Relaxed structures from a DFT study of these cases:
- an O vacancy with 2 N in place of 2 O beside it near the interface of amorphous HfO2 on amorphous In2O3
- an O vacancy near the interface of amorphous HfO2 on amorphous In2O3

They can include metastable forms and reference structures, such as a clean host or a free molecule. Learned potentials proposed many of the starting structures, and made any amorphous part.

A periodic cell (Hf40In52N2O155, charge +4), relaxed in r2SCAN:
249
Lattice="11 0 0 0 11 0 0 0 26.2338" pbc="T T T"
O 10.889 9.519 0.019
O 9.541 7.165 0.246
Hf 7.73 8.184 0.21
Hf 5.682 5.453 0.32
O 5.867 9.484 0.274
O 0.014 4.598 0.426
In 1.857 5.697 0.503
O 3.972 6.416 0.516
In 9.837 0.266 0.631
O 1.076 0.83 0.602
O 7.738 0.933 0.749
O 2.738 3.688 0.998
O 2.816 9.652 1.155
In 5.751 0.342 1.415
In 0.78 2.915 1.414
In 4.355 8.267 1.374
O 3.801 1.269 1.606
O 6.578 7.179 1.656
O 8.686 9.375 1.667
O 9.924 2.008 1.924
In 10.744 8.32 1.88
In 7.933 2.843 2.042
O 5.635 4.567 2.095
O 1.507 7.185 2.063
In 2.158 0.135 2.481
O 6.129 1.989 2.703
In 4.238 3.041 2.695
O 0.986 4.693 2.932
O 0.231 10.152 3.078
O 8.226 4.629 3.188
O 1.375 1.917 3.312
In 7.502 9.117 3.312
O 5.65 10.136 3.259
O 4.316 7.411 3.368
In 6.402 5.941 3.464
In 10.146 5.343 3.587
In 2.405 6.372 3.73
O 9.971 7.457 3.711
In 10.322 1.401 3.935
O 8.283 1.895 4.122
O 3.548 4.443 4.158
O 7.076 7.56 4.53
O 2.717 10.488 4.514
In 6.383 0.867 4.609
In 1.63 3.551 4.635
O 4.383 1.898 4.68
In 4.274 8.959 4.829
O 10.46 3.389 4.921
In 0.805 9.502 5.01
O 7.892 10.304 5.004
O 2.272 7.982 5.234
In 8.216 3.6 5.363
O 6.391 4.931 5.416
O 1.337 5.543 5.536
In 8.888 7.519 5.619
O 10.753 0.41 5.708
O 9.212 5.497 5.654
In 4.836 3.57 5.838
In 3.253 0.774 6.133
O 5.139 10.571 6.228
O 6.741 2.292 6.31
O 1.931 2.543 6.451
O 10.363 8.812 6.488
O 4.602 7.78 6.664
In 9.021 10.513 6.674
In 10.792 4.808 6.816
In 2.624 6.652 6.926
O 4.113 5.067 7.164
In 5.987 6.196 7.151
O 7.523 7.797 7.205
In 0.363 1.582 7.472
O 4.252 2.152 7.562
O 9.783 3.089 7.619
O 1.947 10.825 7.598
In 5.738 9.222 7.824
In 6.064 1.238 8.011
O 1.444 4.945 8.156
O 7.505 10.645 8.253
O 10.229 0.06 8.363
In 2.913 3.542 8.378
O 9.764 5.998 8.429
O 1.588 7.602 8.464
In 0.471 9.305 8.504
O 7.097 5.02 8.64
In 8.171 7.206 9.134
O 5.981 7.649 9.193
O 4.806 10.687 9.205
O 1.521 2.092 9.301
In 8.943 4.031 9.301
In 2.737 0.291 9.557
In 0.545 6.138 9.589
O 9.63 8.759 9.692
O 6.445 1.999 9.889
O 4.033 4.302 9.943
In 8.898 10.895 9.959
In 5.997 4.025 10.164
O 1.397 9.915 10.377
O 10.529 4.542 10.523
O 9.444 1.84 10.627
In 0.382 2.718 10.976
In 5.43 0.484 11.148
O 7.788 4.137 11.214
In 5.617 7.745 11.188
O 7.903 7.118 11.269
O 3.514 7.295 11.334
O 3.47 1.075 11.375
O 0.558 7.025 11.478
In 3.501 5.252 11.703
O 1.79 4.157 11.806
In 9.69 8.209 11.803
O 5.628 5.7 11.857
In 1.976 8.605 11.872
O 8.918 10.228 11.988
O 5.816 9.546 12.097
In 8.27 2.439 12.334
O 6.786 1.034 12.559
O 0.749 1.653 12.802
In 8.167 5.463 12.844
In 0.342 5.418 12.92
In 2.821 2.305 12.969
O 4.352 3.648 12.957
O 9.904 3.949 13.124
O 0.214 9.084 13.223
N 5.9 5.741 13.264
In 10.352 10.959 13.449
O 9.527 6.904 13.491
O 3.15 9.191 13.493
In 7.24 10.165 13.481
O 4.713 6.244 13.896
O 9.217 1.624 14.053
O 7.297 3.619 14.115
O 1.473 4.02 14.351
O 3.646 1.167 14.601
Hf 5.301 4.127 14.639
Hf 0.028 2.72 14.68
O 0.871 6.567 14.651
O 8.931 9.56 14.717
Hf 4.383 8.243 14.789
O 6.402 8.267 14.835
In 2.274 10.591 14.799
Hf 10.542 8.097 15.132
O 6.957 0.403 15.238
O 0.485 0.61 15.184
Hf 7.948 2.335 15.648
Hf 2.328 5.546 15.676
O 1.255 9.002 15.721
O 9.628 3.701 15.803
O 3.619 3.997 15.897
O 6.096 5.424 16.142
O 4.01 9.863 16.07
Hf 4.971 0.75 16.242
O 5.897 2.685 16.155
O 9.205 6.606 16.186
N 3.433 7.194 16.187
Hf 7.257 7.093 16.287
O 0.93 2.542 16.608
Hf 8.226 10.296 16.629
O 9.237 1.023 16.656
O 9.956 9.168 16.977
Hf 9.302 4.865 17.379
O 1.677 5.079 17.421
Hf 2.381 8.571 17.363
O 7.206 8.641 17.415
Hf 0.175 0.906 17.48
O 6.345 0.078 17.589
O 3.64 1.251 17.63
O 7.927 3.359 17.562
Hf 2.582 3.148 17.712
Hf 6.184 4.254 17.845
O 1.444 10.415 17.991
O 7.53 5.874 18.139
O 0.813 7.51 18.087
O 4.409 3.628 18.478
O 10.567 4.569 18.816
O 8.571 10.306 18.817
O 1.513 1.754 18.967
Hf 10.243 8.717 18.985
O 10.094 1.646 19.073
Hf 6.553 9.815 19.137
O 3.264 9.116 19.152
Hf 2.947 0.21 19.43
Hf 1.252 5.897 19.399
O 5.86 7.989 19.462
O 2.144 3.964 19.634
O 3.19 6.338 19.582
O 9.016 7.403 19.754
O 6.165 4.598 19.97
O 4.965 10.805 19.955
Hf 0.231 3.03 20.167
Hf 7.147 6.519 20.21
O 10.583 10.092 20.383
Hf 8.958 0.661 20.46
Hf 4.155 3.792 20.5
Hf 4.057 7.753 20.534
O 7.242 1.878 20.621
O 0.465 7.598 20.569
O 3.72 1.821 20.732
O 7.229 10.334 21.046
O 0.319 5.029 21.174
O 8.48 5.238 21.215
O 2.012 10.82 21.234
O 9.594 2.581 21.364
O 5.492 6.695 21.503
Hf 5.649 0.894 21.552
Hf 7.511 3.583 21.82
Hf 0.902 9.208 21.82
Hf 9.903 6.635 21.861
O 1.115 2.564 21.988
O 3.22 4.779 21.967
O 7.84 7.655 21.981
O 2.791 8.148 22.043
O 5.411 2.978 22.106
O 9.303 0.23 22.41
O 10.036 8.616 22.659
O 4.283 0.048 22.753
Hf 2.484 1.157 22.853
Hf 8.06 9.644 22.9
Hf 1.341 4.527 23.016
O 6.511 4.869 23.178
O 0.692 6.569 23.163
Hf 10.24 1.876 23.314
Hf 6.502 6.88 23.375
O 6.802 0.404 23.531
O 8.214 2.86 23.523
Hf 4.48 4.464 23.595
O 6.172 8.914 23.605
O 0.81 0.663 23.788
O 3.036 2.889 23.819
O 9.262 6.338 23.874
O 4.58 6.5 23.936
O 1.197 9.113 23.864
O 10.774 3.754 24
Hf 2.659 7.376 24.015
O 2.519 5.291 24.505
Hf 5.045 10.37 24.534
Hf 10.501 7.937 24.695
O 8.597 9.069 24.805
O 3.134 0.475 24.887
O 3.57 8.957 24.94
O 9.378 1.227 25.055
Hf 7.438 1.847 25.109
In 9.424 4.832 25.361
O 6.918 6.611 25.399
O 5.034 3.9 25.47
O 5.504 1.159 25.613
O 1.311 7.413 25.608
Hf 1.822 10.117 25.624
In 3.587 2.282 25.88
O 7.819 3.704 26.221

A periodic cell (Hf40In52N2O155, charge +4), relaxed in r2SCAN:
249
Lattice="11 0 0 0 11 0 0 0 26.2338" pbc="T T T"
O 7.736 3.674 -0.002
Hf 7.701 8.116 0.246
O 9.527 7.149 0.279
O 5.774 9.406 0.299
O 10.955 4.535 0.399
Hf 5.734 5.371 0.353
In 1.832 5.595 0.472
O 3.98 6.297 0.454
O 0.988 0.838 0.576
In 9.766 0.217 0.677
O 7.667 0.894 0.752
O 2.668 3.62 0.996
O 2.678 9.697 1.09
In 4.09 8.209 1.19
In 5.676 0.293 1.42
In 0.678 2.875 1.442
O 3.736 1.243 1.599
O 6.647 7.006 1.578
O 8.664 9.38 1.646
In 10.802 8.283 1.836
O 9.832 1.948 1.985
O 1.626 7.181 1.97
In 7.865 2.869 2.058
O 5.596 4.564 2.164
In 2.069 0.157 2.457
O 6.054 1.979 2.652
In 4.172 3.06 2.673
O 0.937 4.672 2.885
O 0.242 10.084 3.064
O 8.181 4.714 3.174
O 4.348 7.466 3.24
O 5.668 10.211 3.328
O 1.246 1.891 3.351
In 7.586 9.318 3.375
In 6.289 6.128 3.451
In 10.134 5.341 3.606
In 2.391 6.386 3.693
O 10.145 7.446 3.707
In 10.175 1.432 4.066
O 8.175 2.056 4.114
O 3.437 4.547 4.129
O 7.248 7.668 4.485
O 2.721 10.547 4.529
In 6.327 1.017 4.61
O 4.244 2.084 4.636
In 1.558 3.548 4.628
In 4.296 9.054 4.684
O 10.369 3.435 4.944
In 0.861 9.528 5
O 8.04 10.54 4.961
In 8.036 3.841 5.234
O 2.356 7.964 5.181
O 6.236 5.226 5.388
O 1.168 5.558 5.483
In 9.048 7.577 5.568
O 9.166 5.554 5.711
O 10.715 0.399 5.796
In 4.699 3.805 5.791
In 3.208 0.921 6.133
O 6.586 2.643 6.163
O 5.191 10.962 6.191
O 1.771 2.564 6.474
O 4.868 8.155 6.478
O 10.614 8.764 6.515
In 10.715 4.658 6.837
In 9.038 10.369 6.768
In 2.417 6.629 6.859
In 5.838 6.451 7.146
O 4.033 5.306 7.181
O 7.988 8.402 7.243
O 4.162 2.442 7.483
In 0.314 1.498 7.612
In 5.86 9.597 7.712
O 1.943 10.904 7.665
O 9.815 3.006 7.825
In 6.037 1.624 7.873
O 7.496 0.093 8.076
O 1.383 4.995 8.142
In 2.843 3.64 8.521
O 7.103 5.396 8.543
O 9.787 5.803 8.453
O 1.837 7.646 8.537
In 0.63 9.309 8.548
O 10.171 10.88 8.588
In 8.343 7.224 8.945
O 5.998 7.904 8.935
O 4.804 0.078 9.025
O 1.491 2.112 9.417
In 9.018 4.04 9.495
In 2.793 0.391 9.618
In 0.608 6.272 9.621
O 6.544 2.556 9.677
O 10.319 8.075 9.832
In 8.604 0.294 9.971
O 3.977 4.389 10.067
In 5.973 4.628 10.124
O 1.611 9.881 10.423
O 9.37 2.154 10.655
O 10.686 4.75 10.736
O 6.856 10.279 10.783
In 5.602 1.031 10.867
In 5.981 8.317 10.933
O 7.914 7.441 11.045
In 0.412 2.708 11.189
O 7.751 4.516 11.314
O 3.644 1.043 11.438
O 5.356 6.334 11.56
O 1.727 6.582 11.607
In 9.668 8.37 11.769
O 2.016 3.822 11.942
In 1.974 8.611 11.947
O 9.239 10.412 11.864
In 3.539 5.253 11.96
O 6.843 1.385 12.46
In 8.319 2.827 12.516
In 7.553 6.091 12.724
In 0.261 5.346 12.794
O 0.941 1.4 12.904
In 3.034 2.244 13.031
O 10.248 3.574 13.039
O 6.02 8.873 12.954
O 4.6 3.65 13.102
In 7.344 10.502 13.14
O 9.552 6.819 13.192
O 0.275 8.917 13.243
O 3.306 8.933 13.447
In 10.465 10.866 13.505
O 9.258 1.512 14.057
O 3.843 5.998 14.204
O 7.275 3.596 14.287
Hf 4.982 7.851 14.321
O 1.513 3.872 14.395
N 6.454 6.257 14.459
O 8.814 9.418 14.474
O 3.757 0.784 14.616
Hf 0.13 2.51 14.675
O 0.604 6.307 14.683
Hf 5.389 4.392 14.793
In 2.381 10.242 14.809
O 6.943 0.441 15.121
Hf 10.332 7.849 15.058
O 0.616 0.282 15.266
Hf 2.292 5.389 15.451
Hf 8.021 2.249 15.656
O 9.725 3.567 15.748
O 6.218 8.571 15.712
O 1.374 8.548 15.791
O 3.596 3.811 15.936
N 2.462 7.608 15.951
O 9.088 6.491 16.105
O 3.592 8.485 16.117
Hf 5.046 0.906 16.195
O 5.937 2.68 16.29
Hf 7.07 6.878 16.445
Hf 8.064 10.077 16.406
O 9.205 0.788 16.593
O 0.931 2.349 16.622
O 5.611 5.43 16.748
O 9.992 9.175 16.718
Hf 9.359 4.753 17.3
O 1.712 5.036 17.336
O 6.164 10.701 17.367
Hf 0.131 0.722 17.472
O 3.581 1.015 17.525
O 8.019 3.256 17.533
Hf 2.56 3.146 17.654
O 7.77 8.401 17.707
Hf 2.14 8.368 17.887
Hf 6.218 4.04 18.039
O 1.385 10.233 18.073
O 7.63 5.665 18.222
O 0.398 7.368 18.152
O 4.418 3.294 18.575
O 8.432 10.412 18.737
O 10.577 4.411 18.779
Hf 9.767 8.627 18.763
O 1.538 1.691 18.965
O 10.108 1.518 19.069
Hf 6.508 9.745 19.096
O 2.888 6.707 19.181
O 3.352 9.191 19.313
Hf 1.073 5.78 19.414
O 5.823 7.901 19.393
Hf 2.97 0.224 19.453
O 2.168 3.971 19.627
O 9.025 7.206 19.897
O 5.042 10.947 19.853
O 6.09 4.487 20.066
Hf 0.228 2.895 20.173
Hf 7.125 6.418 20.233
O 10.396 9.845 20.238
Hf 8.928 0.574 20.445
Hf 3.997 7.653 20.525
O 7.221 1.807 20.63
Hf 4.11 3.601 20.562
O 0.514 7.377 20.692
O 3.59 1.692 20.882
O 7.192 10.226 21.035
O 0.245 4.861 21.182
O 1.866 10.743 21.208
O 8.421 5.117 21.253
O 9.582 2.452 21.364
O 5.432 6.625 21.454
Hf 5.671 0.775 21.609
Hf 0.785 9.093 21.73
Hf 7.462 3.488 21.865
O 3.208 4.758 21.92
Hf 9.876 6.506 21.872
O 1.085 2.446 21.992
O 7.766 7.553 22
O 2.762 8.07 22.016
O 5.381 2.834 22.156
O 9.319 0.094 22.391
O 9.979 8.491 22.64
O 4.244 10.877 22.714
Hf 2.465 1.039 22.823
Hf 8.037 9.53 22.891
Hf 1.315 4.405 23.019
O 6.428 4.801 23.17
O 0.659 6.42 23.186
Hf 10.209 1.755 23.329
Hf 6.416 6.82 23.382
O 6.774 0.336 23.513
O 8.205 2.809 23.563
Hf 4.419 4.407 23.628
O 6.121 8.853 23.593
O 2.976 2.824 23.775
O 1.131 9.021 23.809
O 0.795 0.58 23.854
O 9.234 6.24 23.898
O 4.495 6.457 23.879
O 10.759 3.631 24.001
Hf 2.577 7.301 23.988
O 2.496 5.199 24.501
Hf 4.991 10.276 24.545
Hf 10.447 7.847 24.699
O 3.123 0.43 24.841
O 8.549 8.974 24.787
O 3.483 8.884 24.966
O 9.316 1.128 25.059
Hf 7.379 1.77 25.126
In 9.382 4.707 25.318
O 6.877 6.57 25.36
O 4.998 3.823 25.481
Hf 1.704 10.142 25.525
O 5.455 1.071 25.596
O 1.249 7.314 25.595
In 3.531 2.226 25.872
O 10.84 9.486 26.22

A periodic cell (Hf40In52N2O155), relaxed in r2SCAN:
249
Lattice="11 0 0 0 11 0 0 0 26.2338" pbc="T T T"
O 10.872 9.507 0.016
Hf 7.704 8.148 0.227
Hf 5.607 5.482 0.346
O 9.514 7.165 0.282
O 5.811 9.475 0.281
O 10.976 4.582 0.419
O 3.904 6.44 0.512
O 1.041 0.853 0.579
In 1.807 5.695 0.565
In 9.813 0.241 0.659
O 7.713 0.888 0.759
O 2.704 3.693 0.991
O 2.77 9.707 1.11
In 5.708 0.352 1.412
In 0.745 2.919 1.425
In 4.266 8.291 1.392
O 3.765 1.295 1.605
O 6.509 7.163 1.633
O 8.657 9.36 1.668
O 9.882 1.998 1.92
In 10.731 8.327 1.899
In 7.909 2.889 2.068
O 5.581 4.599 2.121
O 1.532 7.251 2.06
In 2.107 0.166 2.463
O 6.096 2.015 2.663
In 4.188 3.074 2.717
O 1.005 4.753 2.903
O 8.252 4.763 2.992
O 0.199 10.177 3.059
O 5.612 10.181 3.243
O 1.347 1.963 3.297
In 7.48 9.21 3.335
O 4.258 7.505 3.37
In 6.49 5.951 3.46
In 10.141 5.333 3.607
O 10.053 7.456 3.739
In 2.361 6.442 3.776
In 10.266 1.46 3.95
O 8.236 2.053 4.128
O 3.502 4.522 4.178
O 7.164 7.596 4.488
O 2.671 10.572 4.503
In 6.332 0.961 4.598
O 4.336 2.009 4.665
In 1.587 3.603 4.668
O 10.438 3.443 4.82
In 4.231 9.053 4.83
O 7.922 10.468 4.917
In 0.79 9.587 5.031
O 2.242 8.049 5.254
O 6.405 5.015 5.418
In 8.276 3.601 5.573
O 1.296 5.595 5.556
In 8.958 7.531 5.632
O 10.714 0.469 5.699
O 9.213 5.502 5.656
In 4.788 3.716 5.838
O 5.093 10.682 6.148
In 3.203 0.858 6.156
O 6.672 2.4 6.251
O 1.829 2.531 6.434
O 10.371 8.886 6.467
O 4.619 7.911 6.607
In 8.998 10.543 6.667
In 10.773 4.925 6.955
In 2.641 6.726 6.965
In 6.011 6.341 7.157
O 7.594 7.884 7.173
O 4.175 5.194 7.257
O 4.206 2.334 7.481
O 9.652 3.123 7.483
In 0.336 1.582 7.551
O 1.884 10.877 7.625
In 6.007 1.385 7.923
In 5.73 9.345 7.856
O 7.403 10.778 8.033
O 1.555 4.957 8.114
O 10.066 6.368 8.309
O 10.13 0.101 8.401
O 1.681 7.667 8.525
In 2.978 3.594 8.591
O 7.269 5.119 8.598
In 0.398 9.277 8.578
O 4.7 10.947 9.009
In 8.271 7.14 9.059
O 5.92 7.634 9.053
O 1.519 2.126 9.391
In 8.751 3.559 9.4
In 2.676 0.303 9.64
O 9.556 8.85 9.638
O 6.625 2.353 9.662
In 0.732 6.041 9.669
In 8.633 10.817 9.991
O 4.035 4.116 10.244
In 6.021 4.439 10.193
O 10.461 4.4 10.2
O 1.361 9.928 10.444
O 9.345 1.808 10.628
O 6.735 10.015 10.735
In 5.605 0.778 10.899
In 0.408 2.781 11.14
O 7.887 7.269 11.139
In 5.685 7.994 11.093
O 3.583 7.407 11.22
O 7.827 4.272 11.327
O 3.626 1.002 11.421
O 0.446 7.16 11.372
O 1.686 4.709 11.531
O 5.677 5.883 11.688
In 9.668 8.25 11.721
In 2.036 8.564 11.891
In 3.635 5.376 12.061
O 9.084 10.249 12.078
In 8.31 2.592 12.443
O 6.775 1.173 12.53
In 0.062 5.45 12.695
O 0.974 1.432 12.767
In 7.541 5.878 12.797
O 10.279 3.559 12.912
O 5.919 8.756 13.07
In 3.111 2.018 13.186
O 4.494 3.552 13.192
O 9.457 6.791 13.31
O 0.282 8.928 13.311
In 7.285 10.292 13.29
In 10.538 10.86 13.418
O 3.215 8.977 13.571
O 9.301 1.504 14.032
O 1.716 3.596 14.136
O 7.271 3.61 14.168
N 3.794 6.04 14.311
Hf 4.784 7.917 14.545
Hf 0.138 2.495 14.634
O 0.624 6.156 14.599
N 6.506 6.247 14.58
O 3.704 0.655 14.754
Hf 5.347 4.467 14.818
O 8.886 9.363 14.761
Hf 10.431 7.812 14.988
In 2.276 10.039 15.04
O 0.611 0.385 15.202
O 6.963 0.471 15.18
Hf 2.266 5.166 15.293
Hf 8.005 2.328 15.587
O 9.768 3.666 15.647
O 6.277 8.608 15.828
O 1.107 8.463 15.884
O 3.583 3.689 15.965
Hf 5.058 0.92 16.225
O 9.19 6.581 16.211
O 5.959 2.716 16.289
O 3.655 8.676 16.266
Hf 7.099 6.927 16.441
Hf 8.129 10.184 16.525
O 9.178 0.979 16.603
O 0.915 2.405 16.607
O 5.604 5.468 16.82
O 10.132 9.746 17.135
Hf 9.418 4.804 17.249
O 1.781 5.136 17.28
Hf 0.088 0.671 17.434
O 8.048 3.35 17.446
O 6.161 10.748 17.439
O 3.674 1.153 17.635
Hf 2.229 8.385 17.642
Hf 2.558 3.144 17.659
O 7.929 8.468 17.778
O 1.629 10.314 17.877
Hf 6.248 4.087 18.039
O 0.421 7.423 18.19
O 7.669 5.692 18.268
O 4.421 3.421 18.589
O 10.618 4.442 18.757
Hf 9.848 8.667 18.83
O 8.341 10.544 18.847
O 1.521 1.676 18.978
O 10.112 1.539 19.082
Hf 6.507 9.759 19.124
O 2.956 6.652 19.18
O 3.254 9.161 19.325
Hf 2.966 0.207 19.402
Hf 1.103 5.844 19.378
O 5.836 7.889 19.378
O 2.151 3.979 19.626
O 5.005 10.888 19.909
O 9.054 7.211 19.971
Hf 0.242 2.928 20.139
O 6.131 4.502 20.107
Hf 7.153 6.443 20.223
O 10.442 9.915 20.278
Hf 8.925 0.638 20.46
Hf 3.995 7.663 20.494
O 7.203 1.838 20.647
Hf 4.106 3.633 20.552
O 0.53 7.423 20.711
O 3.621 1.721 20.867
O 7.149 10.248 21.104
O 0.259 4.917 21.184
O 1.9 10.771 21.232
O 8.421 5.159 21.318
O 9.586 2.515 21.361
O 5.458 6.669 21.49
Hf 5.654 0.796 21.609
Hf 0.828 9.123 21.747
Hf 7.449 3.524 21.867
O 3.213 4.799 21.927
Hf 9.892 6.547 21.869
O 1.089 2.487 21.995
O 7.781 7.617 22.028
O 2.789 8.065 22.037
O 5.373 2.873 22.183
O 9.311 0.144 22.413
O 10.002 8.54 22.665
O 4.251 10.92 22.746
Hf 2.47 1.073 22.822
Hf 8.042 9.57 22.904
Hf 1.317 4.455 23.014
O 6.445 4.816 23.213
O 0.654 6.462 23.219
Hf 10.228 1.801 23.31
Hf 6.453 6.835 23.382
O 6.775 0.352 23.545
O 8.212 2.806 23.546
Hf 4.425 4.433 23.619
O 6.152 8.862 23.668
O 0.808 0.614 23.842
O 2.988 2.855 23.788
O 1.155 9.05 23.827
O 9.223 6.291 23.92
O 4.536 6.474 23.948
O 10.762 3.677 24.01
Hf 2.609 7.327 24.009
O 2.504 5.237 24.498
Hf 5.016 10.318 24.564
Hf 10.466 7.883 24.705
O 8.576 9.03 24.822
O 3.134 0.466 24.873
O 3.508 8.935 24.929
O 9.361 1.155 25.055
Hf 7.427 1.791 25.132
In 9.393 4.755 25.341
O 6.884 6.574 25.408
O 4.979 3.901 25.501
O 5.477 1.144 25.608
O 1.268 7.367 25.613
Hf 1.765 10.129 25.558
In 3.545 2.271 25.88
O 7.809 3.629 26.207

A periodic cell (Hf40In52N2O155, charge +1, net moment 1 μB), relaxed in r2SCAN:
249
Lattice="11 0 0 0 11 0 0 0 26.2338" pbc="T T T"
O 7.776 3.66 -0.002
O 10.866 9.511 0.009
Hf 7.702 8.142 0.24
Hf 5.653 5.45 0.349
O 9.519 7.175 0.297
O 5.792 9.454 0.299
O 10.96 4.588 0.419
In 1.816 5.677 0.541
O 3.934 6.401 0.492
O 1.028 0.858 0.573
In 9.798 0.238 0.672
O 7.693 0.901 0.764
O 2.69 3.686 0.989
O 2.749 9.717 1.103
In 4.203 8.266 1.347
In 5.689 0.338 1.422
In 0.727 2.92 1.417
O 3.75 1.292 1.603
O 6.556 7.103 1.614
O 8.654 9.386 1.657
O 9.871 2.004 1.922
In 10.758 8.323 1.88
O 1.581 7.253 2.033
In 7.885 2.873 2.065
O 5.576 4.585 2.13
In 2.095 0.174 2.462
O 6.072 2.006 2.668
In 4.175 3.07 2.716
O 0.976 4.757 2.897
O 0.202 10.167 3.047
O 8.184 4.694 3.161
O 1.329 1.97 3.297
O 4.303 7.475 3.348
In 7.507 9.246 3.34
O 5.617 10.186 3.267
In 6.362 6.018 3.47
In 10.121 5.356 3.596
O 10.055 7.468 3.716
In 2.363 6.431 3.76
In 10.261 1.475 3.963
O 8.225 1.999 4.101
O 3.485 4.531 4.166
O 7.167 7.623 4.469
O 2.678 10.572 4.498
In 6.316 0.961 4.604
O 4.316 2.022 4.666
In 1.569 3.609 4.657
O 10.409 3.461 4.843
In 4.244 9.057 4.805
In 0.791 9.586 5.016
O 7.907 10.461 4.957
O 2.253 8.047 5.216
In 8.166 3.702 5.359
O 6.33 5.075 5.412
O 1.282 5.603 5.542
In 8.945 7.556 5.622
O 10.733 0.471 5.698
O 9.189 5.531 5.654
In 4.753 3.729 5.843
In 3.198 0.87 6.15
O 6.665 2.457 6.215
O 5.099 10.712 6.154
O 1.837 2.549 6.427
O 10.375 8.891 6.459
O 4.611 7.932 6.593
In 9.013 10.565 6.675
In 10.748 4.889 6.908
In 2.619 6.732 6.939
In 5.987 6.361 7.172
O 7.575 7.912 7.164
O 4.149 5.212 7.265
O 4.207 2.345 7.491
In 0.344 1.605 7.561
O 9.741 3.114 7.574
O 1.896 10.899 7.631
In 5.729 9.369 7.833
In 6.028 1.416 7.896
O 1.526 4.961 8.104
O 7.413 10.798 8.059
O 10.027 6.326 8.287
O 10.141 0.11 8.405
O 1.675 7.689 8.5
In 2.969 3.619 8.584
O 7.272 5.147 8.599
In 0.416 9.318 8.557
In 8.268 7.169 9.032
O 4.726 10.965 9.015
O 5.905 7.67 9.055
O 1.528 2.147 9.402
In 8.812 3.61 9.412
In 2.699 0.332 9.63
In 0.689 6.083 9.608
O 9.574 8.858 9.627
O 6.638 2.354 9.652
In 8.642 10.831 9.989
O 4.048 4.134 10.227
In 6.034 4.426 10.159
O 10.467 4.487 10.34
O 1.37 9.96 10.426
O 9.377 1.824 10.636
O 6.731 10.022 10.823
In 5.612 0.812 10.884
O 7.908 7.301 11.113
In 5.688 8.002 11.098
In 0.431 2.781 11.153
O 7.833 4.241 11.312
O 0.486 7.162 11.344
O 3.602 7.426 11.318
O 3.633 1.028 11.416
O 1.746 4.641 11.597
O 5.707 5.881 11.672
In 9.706 8.262 11.701
In 2.015 8.595 11.862
In 3.671 5.368 12.038
O 9.08 10.252 12.076
In 8.334 2.571 12.444
O 6.765 1.193 12.538
In 0.085 5.43 12.639
In 7.613 5.876 12.679
O 0.973 1.424 12.789
O 10.284 3.549 12.944
O 5.92 8.668 13.119
In 3.095 2.029 13.174
O 4.475 3.572 13.199
In 7.25 10.273 13.233
O 9.502 6.781 13.271
O 0.268 8.934 13.292
In 10.525 10.864 13.418
O 3.131 9.107 13.557
O 9.295 1.49 14.047
O 1.735 3.585 14.182
O 7.247 3.55 14.188
N 3.925 6.082 14.385
O 0.697 6.163 14.537
Hf 4.579 8.04 14.535
Hf 0.137 2.504 14.648
N 6.792 5.993 14.586
O 3.699 0.687 14.745
Hf 5.365 4.362 14.836
O 8.887 9.302 14.789
Hf 10.444 7.772 14.964
In 2.209 10.129 15.072
O 0.557 0.404 15.229
O 6.976 0.416 15.171
Hf 2.307 5.177 15.293
Hf 8.004 2.284 15.603
O 9.748 3.639 15.655
O 6.162 8.365 15.772
O 1.108 8.457 15.875
O 3.61 3.692 15.968
Hf 5.048 0.854 16.227
O 9.237 6.536 16.227
O 5.959 2.649 16.306
O 3.619 8.879 16.255
Hf 7.14 6.876 16.512
Hf 8.178 10.176 16.526
O 9.176 0.97 16.633
O 0.913 2.408 16.63
O 5.663 5.405 16.808
O 1.784 5.128 17.245
O 10.152 9.763 17.173
Hf 9.427 4.763 17.265
O 6.152 10.621 17.382
Hf 0.084 0.687 17.477
O 8.051 3.308 17.469
O 3.664 1.136 17.623
Hf 2.214 8.418 17.65
Hf 2.564 3.14 17.662
O 7.946 8.442 17.732
O 1.606 10.318 17.924
Hf 6.265 4.044 18.069
O 0.434 7.432 18.188
O 7.689 5.659 18.297
O 4.43 3.389 18.598
O 10.639 4.441 18.762
Hf 9.866 8.66 18.851
O 8.329 10.523 18.856
O 1.527 1.685 18.994
O 10.104 1.548 19.1
O 2.946 6.676 19.148
Hf 6.499 9.743 19.126
O 3.297 9.175 19.308
Hf 2.978 0.215 19.419
Hf 1.106 5.849 19.382
O 5.849 7.867 19.355
O 2.164 3.994 19.616
O 5.031 10.923 19.886
O 9.03 7.228 19.978
O 6.123 4.496 20.122
Hf 0.245 2.931 20.158
Hf 7.148 6.433 20.25
O 10.439 9.925 20.289
Hf 8.918 0.631 20.473
Hf 3.99 7.664 20.482
Hf 4.111 3.627 20.561
O 7.207 1.842 20.654
O 0.508 7.431 20.695
O 3.619 1.717 20.881
O 7.143 10.242 21.114
O 0.267 4.916 21.182
O 1.903 10.764 21.23
O 8.434 5.146 21.314
O 9.588 2.508 21.381
O 5.446 6.684 21.481
Hf 5.661 0.795 21.619
Hf 0.823 9.123 21.752
Hf 7.455 3.522 21.883
O 3.214 4.797 21.925
Hf 9.89 6.545 21.876
O 1.097 2.485 21.996
O 7.776 7.598 22.044
O 2.778 8.065 22.017
O 5.376 2.866 22.195
O 9.303 0.142 22.424
O 9.995 8.536 22.666
O 4.252 10.909 22.742
Hf 2.474 1.07 22.823
Hf 8.041 9.565 22.913
Hf 1.323 4.45 23.015
O 6.437 4.83 23.197
O 0.67 6.465 23.199
Hf 10.225 1.795 23.326
Hf 6.424 6.85 23.391
O 6.775 0.365 23.554
O 8.215 2.836 23.577
Hf 4.423 4.431 23.623
O 6.144 8.875 23.664
O 0.805 0.608 23.841
O 2.984 2.856 23.786
O 1.15 9.049 23.825
O 9.251 6.28 23.927
O 4.513 6.477 23.928
O 10.774 3.668 24.015
Hf 2.595 7.326 24
O 2.499 5.233 24.504
Hf 5.004 10.315 24.571
Hf 10.459 7.88 24.712
O 8.57 9.021 24.823
O 3.129 0.468 24.863
O 3.497 8.931 24.937
O 9.346 1.158 25.067
Hf 7.408 1.79 25.137
In 9.386 4.73 25.327
O 6.888 6.578 25.389
O 4.988 3.882 25.493
Hf 1.748 10.143 25.549
O 5.465 1.129 25.617
O 1.261 7.357 25.609
In 3.539 2.269 25.88
